Relaxed structures from a DFT study of interstitial Cl in amorphous InGaZnO4 of low density (4.75 g/cm³)

They can include metastable forms and reference structures, such as a clean host or a free molecule. Learned potentials proposed many of the starting structures, and made any amorphous part.

A periodic cell (1 Cl, 24 Ga, 24 In, 96 O and 24 Zn atoms, charge -1), relaxed in r2SCAN:
169
Lattice="13.7055 0 0 0 13.7055 0 0 0 13.7055" pbc="T T T"
Zn 12.054 11.567 0.032
O 2.352 12.917 0.044
In 6.905 1.472 0.089
O 7.517 8.238 0.207
O 13.185 1.133 0.391
Ga 7.608 6.41 0.388
Ga 3.13 8.303 0.441
O 4.875 7.932 0.749
O 10.236 11.416 0.696
In 3.833 11.47 0.739
Ga 10.363 7.46 0.81
Zn 0.647 10.235 0.788
O 11.803 6.274 0.931
O 8.472 0.472 1.014
Zn 3.661 2.071 0.966
O 6.298 5.226 0.951
O 5.762 10.636 1.032
In 10.315 4.374 1.074
In 0.108 6.812 1.058
O 2.484 9.919 1.099
O 2.185 6.954 1.244
O 5.501 2.329 1.273
O 9.172 6.101 1.252
In 1.037 0.076 1.384
O 13.467 11.989 1.435
Ga 6.356 8.949 1.567
Zn 12.243 1.926 1.785
O 8.716 3.141 1.884
Zn 5.024 6.399 1.945
O 13.524 8.763 1.979
O 2.217 1.698 2.111
Zn 6.743 3.699 2.086
O 10.489 8.594 2.205
O 11.762 3.672 2.323
In 9.674 10.567 2.405
Ga 9.115 1.446 2.506
O 7.768 9.789 2.593
O 3.808 12.259 2.692
O 10.845 0.909 2.786
O 0.572 5.682 2.834
O 3.84 5.297 2.979
Ga 2.325 6.28 3.015
O 6.088 7.685 3.033
Ga 12.04 8.822 3.139
In 13.169 11.886 3.511
O 1.166 13.313 3.515
O 13.282 1.858 3.623
O 11.545 10.559 3.602
In 13.302 4.084 3.684
Zn 0.988 8.791 3.668
Ga 2.405 11.911 3.82
O 6.354 3.831 3.921
O 2.518 7.793 4.041
O 1.095 10.667 3.969
In 1.709 1.593 4.123
O 8.377 1.184 4.191
Zn 4.989 12.685 4.193
Ga 7.546 10.301 4.316
O 9.046 11.477 4.251
Ga 11.807 0.987 4.401
Zn 4.85 4.809 4.522
O 12.911 8.134 4.561
O 1.35 3.567 4.757
Ga 5.994 7.823 4.848
O 5.742 0.683 4.907
O 6.449 11.661 4.898
O 12.126 12.97 4.902
O 12.094 5.022 5.124
In 7.214 2.625 5.248
Zn 10.723 11.626 5.329
O 3.299 12.386 5.327
In 7.873 13.166 5.259
O 7.35 8.954 5.509
O 5.774 6.204 5.699
O 4.724 8.876 5.686
O 11.343 1.875 5.928
O 2.892 1.747 5.98
In 10.675 3.851 6.013
In 13.043 6.689 5.977
O 3.867 4.437 6.193
In 2.846 8.206 6.155
Ga 4.659 1.144 6.3
Ga 2.283 3.56 6.34
O 1.353 6.714 6.275
O 8.7 3.447 6.462
O 9.662 12.858 6.473
Zn 6.034 9.905 6.766
Ga 3.046 11.556 6.941
O 5.937 2.417 7.003
Ga 4.709 5.814 7.137
O 2.063 9.931 7.074
Cl 11.39 10.136 7.072
Zn 10.765 0.569 7.292
O 7.189 13.413 7.341
O 4.712 11.111 7.501
O 4.447 0.062 7.747
O 1.356 4.033 7.836
O 10.691 4.78 7.856
O 3.509 6.981 7.855
Zn 8.669 12.056 7.914
O 13.069 6.512 8.05
O 7.189 10.799 8.129
Zn 7.588 1.342 8.207
O 1.946 12.41 8.18
Ga 5.822 12.384 8.157
In 1.503 6.105 8.275
Zn 9.327 3.52 8.441
O 9.494 1.506 8.475
Ga 5.401 3.163 8.638
In 2.686 0.637 8.731
O 5.325 4.991 8.687
O 0.747 1.3 8.938
O 11.636 13.386 8.899
Ga 11.855 5.563 9.03
Zn 0.211 3.076 9.115
In 1.507 10.469 9.069
O 3.85 2.44 9.302
In 11.291 11.332 9.31
O 6.793 2.41 9.648
O 9.293 11.735 9.707
Zn 13.505 13.487 9.673
Zn 7.864 10.288 9.915
O 13.396 11.422 9.905
O 12.644 4.176 9.982
O 3.339 10.59 10.006
O 5.938 12.675 9.984
Zn 10.283 0.624 10.099
O 2.144 6.035 10.234
O 9.37 3.686 10.334
In 4.189 5.78 10.34
O 0.714 8.907 10.286
O 11.233 6.62 10.415
O 8.688 8.528 10.369
O 11.448 9.663 10.607
O 3.199 0.146 10.773
O 5.23 7.466 10.793
Zn 4.157 12.172 10.774
Ga 10.37 8.208 10.92
Ga 8.078 2.645 11.024
Zn 11.15 3.411 11.098
O 8.576 0.792 11.211
O 11.607 1.576 11.175
Ga 13.203 9.949 11.168
Ga 7.006 13.454 11.211
In 4.312 2.11 11.337
In 4.306 9.31 11.259
O 6.479 9.83 11.315
Zn 1.397 7.419 11.414
O 0.4 0.098 11.615
O 4.737 4.17 11.571
In 7.144 7.867 11.629
O 5.797 0.823 12.155
Ga 2.104 0.294 12.263
O 7.516 5.974 12.296
O 2.844 8.308 12.347
Ga 12.549 0.659 12.419
In 11.898 6.054 12.36
O 4.437 11.231 12.451
O 7.616 12.314 12.523
O 11.337 12.963 12.552
O 7.519 3.103 12.684
Zn 6.215 4.568 12.676
O 0.087 6.752 12.669
O 10.519 7.737 12.721
O 2.912 1.877 12.875
O 11.085 4.225 12.853
O 13.231 10.274 12.935
Zn 6.378 10.907 12.945
In 9.405 12.936 13.273

A periodic cell (1 Cl, 24 Ga, 24 In, 96 O and 24 Zn atoms, charge -1), relaxed in HSE06:
169
Lattice="13.7055 0 0 0 13.7055 0 0 0 13.7055" pbc="T T T"
Zn 12.038 11.573 0.047
In 6.89 1.473 0.074
O 2.36 12.932 0.051
O 7.502 8.235 0.207
O 13.198 1.134 0.408
Ga 7.612 6.415 0.386
Ga 3.131 8.298 0.428
O 10.213 11.398 0.719
In 3.829 11.454 0.737
Ga 10.374 7.465 0.808
O 4.866 7.945 0.773
Zn 0.622 10.228 0.791
O 11.815 6.294 0.934
O 8.449 0.497 1.022
Zn 3.649 2.087 0.962
O 6.31 5.234 0.956
O 2.471 9.918 1.044
O 5.758 10.637 1.033
In 10.328 4.386 1.08
In 0.117 6.805 1.064
O 9.186 6.104 1.228
O 5.5 2.335 1.251
O 2.182 6.969 1.25
In 1.04 0.069 1.386
O 13.462 11.991 1.445
Ga 6.353 8.953 1.571
Zn 12.253 1.94 1.798
O 8.733 3.158 1.89
Zn 5.037 6.407 1.949
O 13.514 8.75 1.989
O 2.216 1.686 2.11
Zn 6.749 3.697 2.085
O 10.484 8.583 2.214
O 11.787 3.7 2.306
In 9.668 10.543 2.421
Ga 9.101 1.465 2.519
O 7.764 9.791 2.598
O 3.786 12.234 2.686
O 10.832 0.947 2.795
O 0.586 5.676 2.824
O 3.842 5.322 2.987
Ga 2.327 6.297 3.017
O 6.096 7.692 3.045
Ga 12.032 8.815 3.146
In 13.159 11.888 3.507
O 1.155 13.322 3.51
O 13.274 1.875 3.632
O 11.547 10.554 3.593
In 13.298 4.106 3.688
Zn 0.961 8.795 3.695
Ga 2.385 11.918 3.818
O 6.351 3.809 3.921
O 1.076 10.677 3.961
In 1.696 1.606 4.105
O 2.494 7.798 4.058
O 8.357 1.195 4.202
O 9.042 11.474 4.243
Zn 4.975 12.662 4.188
Ga 7.547 10.299 4.32
Ga 11.804 1.002 4.401
Zn 4.859 4.807 4.518
O 12.883 8.122 4.573
O 1.331 3.565 4.753
O 5.738 0.65 4.905
Ga 6.013 7.809 4.859
O 6.458 11.662 4.88
O 12.113 12.979 4.877
O 12.102 5.025 5.139
In 7.233 2.657 5.263
Zn 10.709 11.64 5.319
O 3.283 12.362 5.323
In 7.844 13.177 5.256
O 7.354 8.955 5.511
O 5.799 6.19 5.706
O 4.732 8.837 5.707
O 2.904 1.759 5.924
O 11.341 1.886 5.926
In 10.69 3.859 6.033
In 13.033 6.696 5.997
O 3.855 4.453 6.175
In 2.845 8.204 6.162
Ga 4.657 1.142 6.28
Ga 2.288 3.557 6.316
O 1.333 6.744 6.29
O 8.715 3.481 6.45
O 9.637 12.861 6.462
Zn 6.024 9.879 6.786
Ga 3.041 11.547 6.941
O 5.921 2.424 6.974
Ga 4.713 5.808 7.128
O 2.07 9.922 7.089
Cl 11.381 10.133 7.059
Zn 10.756 0.565 7.285
O 7.184 13.408 7.349
O 4.713 11.123 7.483
O 4.437 0.071 7.733
O 1.376 4.03 7.819
O 3.507 6.97 7.83
O 10.692 4.802 7.858
Zn 8.658 12.026 7.899
O 13.077 6.498 8.056
O 7.173 10.786 8.136
Zn 7.616 1.317 8.226
O 1.961 12.393 8.195
Ga 5.814 12.385 8.157
In 1.515 6.093 8.26
O 9.513 1.534 8.462
Zn 9.323 3.552 8.452
Ga 5.404 3.151 8.621
O 5.298 4.976 8.68
In 2.7 0.611 8.756
O 0.774 1.288 8.947
O 11.63 13.375 8.903
Ga 11.866 5.557 9.04
Zn 0.239 3.072 9.099
In 1.524 10.46 9.08
O 3.875 2.412 9.315
In 11.304 11.317 9.283
O 6.824 2.447 9.606
O 9.313 11.682 9.672
Zn 13.5 13.489 9.679
Zn 7.878 10.254 9.901
O 13.397 11.413 9.892
O 12.649 4.156 9.963
O 3.353 10.571 10.01
O 5.933 12.68 9.983
Zn 10.295 0.653 10.093
O 2.164 6.039 10.209
O 9.383 3.681 10.347
In 4.199 5.779 10.341
O 0.728 8.924 10.31
O 11.255 6.613 10.43
O 8.697 8.496 10.373
O 11.457 9.65 10.582
O 3.19 0.131 10.789
O 5.245 7.463 10.762
Zn 4.157 12.159 10.788
Ga 10.383 8.2 10.917
Ga 8.077 2.647 11.01
Zn 11.166 3.417 11.117
O 8.553 0.797 11.154
O 11.607 1.576 11.199
Ga 13.198 9.957 11.165
Ga 6.999 13.463 11.207
In 4.295 2.126 11.345
In 4.323 9.298 11.253
O 6.49 9.813 11.324
Zn 1.408 7.407 11.412
O 0.385 0.097 11.632
O 4.73 4.179 11.576
In 7.145 7.854 11.616
O 5.794 0.847 12.136
Ga 2.093 0.297 12.267
O 7.505 5.979 12.299
O 2.89 8.264 12.331
Ga 12.543 0.665 12.445
In 11.91 6.071 12.376
O 4.439 11.212 12.457
O 7.607 12.348 12.54
O 11.304 13.004 12.631
O 7.508 3.089 12.669
Zn 6.218 4.565 12.683
O 0.101 6.735 12.681
O 10.539 7.75 12.723
O 2.899 1.885 12.864
O 11.101 4.25 12.867
O 13.21 10.29 12.929
Zn 6.383 10.909 12.945
In 9.382 12.922 13.336

A periodic cell (24 Ga, 24 In, 96 O and 24 Zn atoms), relaxed in r2SCAN:
168
Lattice="13.7055 0 0 0 13.7055 0 0 0 13.7055" pbc="T T T"
In 6.91 1.46 0.061
O 7.541 8.248 0.186
O 13.093 0.955 0.363
Ga 7.627 6.418 0.385
Ga 3.147 8.315 0.424
O 4.892 7.936 0.72
In 3.842 11.483 0.716
O 10.314 11.669 0.662
Ga 10.341 7.521 0.804
Zn 0.67 10.218 0.794
O 8.566 0.561 0.942
Zn 3.685 2.083 0.925
O 6.313 5.237 0.945
O 11.805 6.37 0.96
O 5.769 10.65 1.019
In 10.349 4.435 1.092
In 0.111 6.88 1.093
O 2.506 9.931 1.084
O 2.188 6.989 1.248
In 1.056 0.061 1.343
O 5.523 2.327 1.255
O 9.183 6.15 1.281
O 13.486 11.963 1.4
Ga 6.364 8.959 1.531
Zn 12.269 1.926 1.727
O 8.768 3.205 1.938
Zn 5.043 6.417 1.934
O 2.216 1.708 2.043
O 13.505 8.82 2.035
Zn 6.776 3.703 2.061
O 10.498 8.74 2.122
O 11.905 3.712 2.187
In 9.638 10.687 2.263
Ga 9.145 1.485 2.502
O 7.796 9.816 2.529
O 3.802 12.249 2.682
O 10.878 0.973 2.8
O 0.57 5.808 2.915
O 3.844 5.36 2.99
Ga 2.346 6.366 3.034
O 6.124 7.708 3.004
Ga 11.993 8.896 3.158
In 13.184 11.919 3.467
O 1.186 13.331 3.471
O 13.331 1.897 3.584
In 13.367 4.107 3.633
O 11.484 10.651 3.611
Zn 0.932 8.818 3.744
Ga 2.4 11.913 3.816
O 6.335 3.806 3.889
O 2.527 7.895 4.037
O 1.068 10.7 4.005
In 1.761 1.61 4.069
O 8.952 11.664 4.069
O 8.419 1.22 4.207
Ga 7.558 10.339 4.244
Zn 4.983 12.633 4.19
Ga 11.868 1.065 4.39
Zn 4.871 4.833 4.502
O 12.821 8.229 4.625
O 1.42 3.587 4.703
Ga 6.07 7.836 4.824
O 5.787 0.616 4.881
O 6.431 11.613 4.945
O 12.183 13.036 4.871
Zn 10.639 11.869 5.03
O 12.144 5.005 5.089
In 7.307 2.724 5.232
O 3.294 12.389 5.323
In 7.798 13.211 5.253
O 7.432 8.986 5.442
O 5.838 6.214 5.668
O 4.793 8.877 5.67
O 2.958 1.765 5.922
In 13.093 6.673 5.923
O 11.382 1.87 5.952
In 10.757 3.858 6.049
In 2.901 8.249 6.145
O 3.929 4.445 6.189
O 1.395 6.758 6.237
Ga 4.717 1.152 6.253
Ga 2.339 3.575 6.296
O 8.752 3.556 6.448
O 9.734 12.745 6.478
Zn 6.078 9.956 6.7
Ga 3.061 11.579 6.95
O 6.014 2.413 6.968
Ga 4.768 5.843 7.11
O 2.082 9.954 7.074
Zn 10.796 0.515 7.289
O 7.261 13.4 7.347
O 4.729 11.119 7.497
O 4.496 0.075 7.706
O 1.393 4.06 7.778
O 3.553 6.997 7.827
O 10.719 4.83 7.865
Zn 8.74 12.021 7.945
O 13.112 6.512 8.01
O 7.226 10.798 8.104
Ga 5.861 12.382 8.136
Zn 7.599 1.357 8.183
In 1.546 6.13 8.236
O 1.946 12.436 8.195
O 9.512 1.552 8.378
Zn 9.313 3.597 8.417
Ga 5.448 3.19 8.592
In 2.747 0.676 8.686
O 5.388 5.016 8.657
O 0.795 1.325 8.83
Zn 0.257 3.101 9.045
Ga 11.907 5.593 9.028
O 11.658 13.503 9.012
In 1.528 10.476 9.072
O 3.897 2.471 9.253
Zn 13.65 13.45 9.531
O 6.832 2.435 9.627
O 9.206 11.762 9.793
O 12.667 4.157 9.947
Zn 7.827 10.271 9.903
Zn 10.31 0.953 10.049
O 3.353 10.604 10.004
O 13.421 11.449 9.974
O 5.957 12.672 9.961
In 11.226 11.746 10.13
O 2.175 6.038 10.201
O 0.737 8.872 10.232
O 9.424 3.62 10.31
In 4.225 5.798 10.3
O 8.692 8.527 10.341
O 11.302 6.681 10.405
O 3.231 0.178 10.73
O 11.453 9.718 10.668
O 5.253 7.482 10.779
Zn 4.171 12.191 10.755
Ga 10.373 8.242 10.902
Ga 8.078 2.671 11.036
Zn 11.206 3.511 11.143
O 8.601 0.802 11.228
Ga 13.253 9.889 11.15
Ga 7.025 13.45 11.181
In 4.343 2.14 11.296
In 4.33 9.326 11.254
O 6.494 9.836 11.327
Zn 1.44 7.4 11.403
O 0.439 0.192 11.511
O 11.415 1.645 11.462
O 4.765 4.192 11.539
In 7.161 7.867 11.625
O 5.82 0.845 12.107
Ga 2.136 0.33 12.217
O 11.386 12.753 12.175
Ga 12.575 0.59 12.332
O 7.541 5.975 12.294
O 2.858 8.33 12.33
In 11.923 6.162 12.385
O 4.463 11.261 12.434
O 7.628 12.361 12.542
O 7.522 3.122 12.691
Zn 6.217 4.589 12.676
O 0.115 6.828 12.693
O 10.5 7.789 12.712
O 2.939 1.905 12.834
O 11.067 4.36 12.851
O 13.271 10.232 12.922
Zn 6.399 10.94 12.94
In 9.457 13.084 13.108
Zn 12.094 11.531 13.679
O 2.358 12.928 13.688
